Relaxed structures from a DFT study of these cases:
- Al in place of one Ru atom in the top plane of the Ru(10-10) surface
- Al in place of one Ru atom 0.7 Å below the Ru(10-10) surface
- Al in place of one Ru atom 3.0 Å below the Ru(10-10) surface
- Al in place of one Ru atom 4.6 Å below the Ru(10-10) surface

They can include metastable forms, forms that only their symmetry keeps from distorting, and reference structures, such as a clean host or a free molecule. Many lattices were held, and may come from another functional. Learned potentials proposed many of the starting structures, and made any amorphous part.

A slab (1 Al and 59 Ru atoms), relaxed in rev-vdW-DF2 with the first 18 atoms held:
60
Lattice="8.127 0 0 0 8.5463 0 0 0 23.7" pbc="T T F"
Ru 1.355 1.068 5.5
Ru 4.064 1.068 5.5
Ru 6.772 1.068 5.5
Ru 1.355 5.341 5.5
Ru 4.064 5.341 5.5
Ru 6.772 5.341 5.5
Ru 0 3.205 6.282
Ru 2.709 3.205 6.282
Ru 5.418 3.205 6.282
Ru 0 7.478 6.282
Ru 2.709 7.478 6.282
Ru 5.418 7.478 6.282
Ru 0 1.068 7.846
Ru 2.709 1.068 7.846
Ru 5.418 1.068 7.846
Ru 0 5.341 7.846
Ru 2.709 5.341 7.846
Ru 5.418 5.341 7.846
Ru 1.355 3.205 8.598
Ru 4.063 3.205 8.595
Ru 6.773 3.205 8.595
Ru 1.354 7.478 8.599
Ru 4.062 7.478 8.594
Ru 6.774 7.478 8.594
Ru 1.354 1.063 10.182
Ru 4.064 1.071 10.18
Ru 6.772 1.071 10.18
Ru 1.354 5.347 10.182
Ru 4.064 5.338 10.18
Ru 6.772 5.338 10.18
Ru 0.001 3.205 10.954
Ru 2.708 3.205 10.954
Ru 5.418 3.205 10.952
Ru 2.712 7.478 10.959
Ru 5.418 7.478 10.959
Ru 8.124 7.478 10.959
Ru 2.715 1.065 12.543
Ru 5.418 1.075 12.545
Ru 8.121 1.065 12.543
Ru 2.715 5.344 12.543
Ru 5.418 5.334 12.545
Ru 8.121 5.344 12.543
Ru 1.354 3.205 13.296
Ru 4.059 3.205 13.308
Ru 6.776 3.204 13.308
Ru 1.355 7.478 13.322
Ru 4.067 7.478 13.265
Ru 6.769 7.478 13.265
Ru 1.355 1.078 14.866
Ru 4.082 1.067 14.861
Ru 6.753 1.068 14.861
Ru 1.354 5.331 14.866
Ru 4.082 5.341 14.861
Ru 6.753 5.342 14.861
Ru 0.011 3.205 15.544
Ru 2.697 3.205 15.544
Ru 5.417 3.204 15.536
Ru 0.057 7.478 15.561
Ru 2.651 7.477 15.562
Al 5.417 7.478 15.625

A slab (1 Al and 59 Ru atoms), relaxed in rev-vdW-DF2 with the first 18 atoms held:
60
Lattice="8.127 0 0 0 8.5463 0 0 0 23.7" pbc="T T F"
Ru 1.355 1.068 5.5
Ru 4.064 1.068 5.5
Ru 6.772 1.068 5.5
Ru 1.355 5.341 5.5
Ru 4.064 5.341 5.5
Ru 6.772 5.341 5.5
Ru 0 3.205 6.282
Ru 2.709 3.205 6.282
Ru 5.418 3.205 6.282
Ru 0 7.478 6.282
Ru 2.709 7.478 6.282
Ru 5.418 7.478 6.282
Ru 0 1.068 7.846
Ru 2.709 1.068 7.846
Ru 5.418 1.068 7.846
Ru 0 5.341 7.846
Ru 2.709 5.341 7.846
Ru 5.418 5.341 7.846
Ru 1.354 3.204 8.595
Ru 4.065 3.204 8.598
Ru 6.771 3.204 8.598
Ru 1.354 7.479 8.595
Ru 4.065 7.479 8.598
Ru 6.771 7.479 8.598
Ru 1.354 1.068 10.181
Ru 4.055 1.068 10.194
Ru 6.78 1.068 10.194
Ru 1.354 5.341 10.181
Ru 4.061 5.342 10.185
Ru 6.775 5.341 10.185
Ru 5.418 3.203 10.949
Ru 5.418 7.48 10.949
Ru 0.004 3.205 10.951
Ru 2.705 3.205 10.951
Ru 0.004 7.478 10.951
Ru 2.705 7.478 10.951
Ru 2.714 1.068 12.528
Ru 5.418 1.068 12.546
Ru 8.122 1.068 12.528
Ru 2.711 5.341 12.54
Ru 5.418 5.341 12.536
Ru 8.125 5.342 12.54
Ru 1.354 3.207 13.327
Ru 4.058 3.213 13.304
Ru 6.779 3.213 13.304
Ru 1.354 7.475 13.327
Ru 4.058 7.469 13.304
Ru 6.778 7.469 13.304
Ru 4.072 1.068 14.863
Ru 6.765 1.068 14.863
Ru 1.355 5.341 14.855
Ru 4.085 5.341 14.868
Ru 6.752 5.341 14.867
Al 1.355 1.068 15.025
Ru 2.741 3.244 15.538
Ru 8.095 3.244 15.538
Ru 2.74 7.439 15.537
Ru 8.095 7.439 15.537
Ru 5.418 3.189 15.552
Ru 5.418 7.494 15.551

A slab (1 Al and 59 Ru atoms), relaxed in rev-vdW-DF2 with the first 18 atoms held:
60
Lattice="8.127 0 0 0 8.5463 0 0 0 23.7" pbc="T T F"
Ru 1.355 1.068 5.5
Ru 4.064 1.068 5.5
Ru 6.772 1.068 5.5
Ru 1.355 5.341 5.5
Ru 4.064 5.341 5.5
Ru 6.772 5.341 5.5
Ru 0 3.205 6.282
Ru 2.709 3.205 6.282
Ru 5.418 3.205 6.282
Ru 0 7.478 6.282
Ru 2.709 7.478 6.282
Ru 5.418 7.478 6.282
Ru 0 1.068 7.846
Ru 2.709 1.068 7.846
Ru 5.418 1.068 7.846
Ru 0 5.341 7.846
Ru 2.709 5.341 7.846
Ru 5.418 5.341 7.846
Ru 1.356 3.202 8.593
Ru 4.063 3.207 8.596
Ru 6.771 3.202 8.593
Ru 1.356 7.481 8.593
Ru 4.063 7.476 8.596
Ru 6.771 7.481 8.593
Ru 1.371 1.068 10.178
Ru 4.063 1.069 10.182
Ru 6.756 1.068 10.177
Ru 1.362 5.342 10.175
Ru 4.063 5.342 10.179
Ru 6.765 5.342 10.176
Ru 0 3.23 10.945
Ru 0 7.453 10.945
Ru 2.706 3.211 10.956
Ru 5.42 3.211 10.956
Ru 2.706 7.473 10.956
Ru 5.42 7.473 10.956
Al 0.001 1.069 12.509
Ru 2.736 1.068 12.536
Ru 5.393 1.069 12.536
Ru 0 5.341 12.535
Ru 2.709 5.342 12.533
Ru 5.418 5.342 12.533
Ru 1.349 3.221 13.311
Ru 4.064 3.205 13.308
Ru 6.779 3.222 13.31
Ru 1.348 7.462 13.311
Ru 4.064 7.478 13.308
Ru 6.779 7.461 13.31
Ru 1.338 1.069 14.88
Ru 4.066 1.069 14.853
Ru 6.794 1.068 14.878
Ru 1.367 5.342 14.857
Ru 4.064 5.342 14.863
Ru 6.76 5.342 14.857
Ru 0.001 3.238 15.542
Ru 0.001 7.445 15.542
Ru 2.705 3.196 15.55
Ru 5.424 3.195 15.55
Ru 2.705 7.487 15.55
Ru 5.424 7.488 15.55

A slab (1 Al and 59 Ru atoms), relaxed in rev-vdW-DF2 with the first 18 atoms held:
60
Lattice="8.127 0 0 0 8.5463 0 0 0 23.7" pbc="T T F"
Ru 1.355 1.068 5.5
Ru 4.064 1.068 5.5
Ru 6.772 1.068 5.5
Ru 1.355 5.341 5.5
Ru 4.064 5.341 5.5
Ru 6.772 5.341 5.5
Ru 0 3.205 6.282
Ru 2.709 3.205 6.282
Ru 5.418 3.205 6.282
Ru 0 7.478 6.282
Ru 2.709 7.478 6.282
Ru 5.418 7.478 6.282
Ru 0 1.068 7.846
Ru 2.709 1.068 7.846
Ru 5.418 1.068 7.846
Ru 0 5.341 7.846
Ru 2.709 5.341 7.846
Ru 5.418 5.341 7.846
Ru 1.352 3.205 8.585
Ru 4.063 3.205 8.598
Ru 6.775 3.205 8.585
Ru 1.349 7.478 8.572
Ru 4.064 7.478 8.6
Ru 6.778 7.478 8.572
Ru 1.356 1.095 10.18
Ru 4.063 1.072 10.183
Ru 6.771 1.094 10.18
Ru 1.356 5.315 10.18
Ru 4.064 5.338 10.183
Ru 6.771 5.316 10.18
Al 0 7.478 10.94
Ru 0 3.205 10.958
Ru 2.712 3.205 10.962
Ru 5.415 3.205 10.962
Ru 2.74 7.478 10.952
Ru 5.387 7.478 10.953
Ru 0 1.091 12.545
Ru 2.704 1.076 12.54
Ru 5.423 1.076 12.54
Ru 0 5.319 12.545
Ru 2.704 5.334 12.541
Ru 5.423 5.334 12.541
Ru 1.362 3.205 13.321
Ru 4.064 3.205 13.31
Ru 6.765 3.205 13.322
Ru 1.365 7.478 13.313
Ru 4.064 7.478 13.3
Ru 6.762 7.478 13.313
Ru 1.355 1.069 14.865
Ru 4.064 1.076 14.865
Ru 6.772 1.069 14.865
Ru 1.355 5.341 14.865
Ru 4.063 5.334 14.866
Ru 6.772 5.341 14.866
Ru 0 7.478 15.544
Ru 2.701 7.478 15.527
Ru 5.425 7.478 15.527
Ru 0 3.205 15.551
Ru 2.709 3.205 15.558
Ru 5.418 3.205 15.558
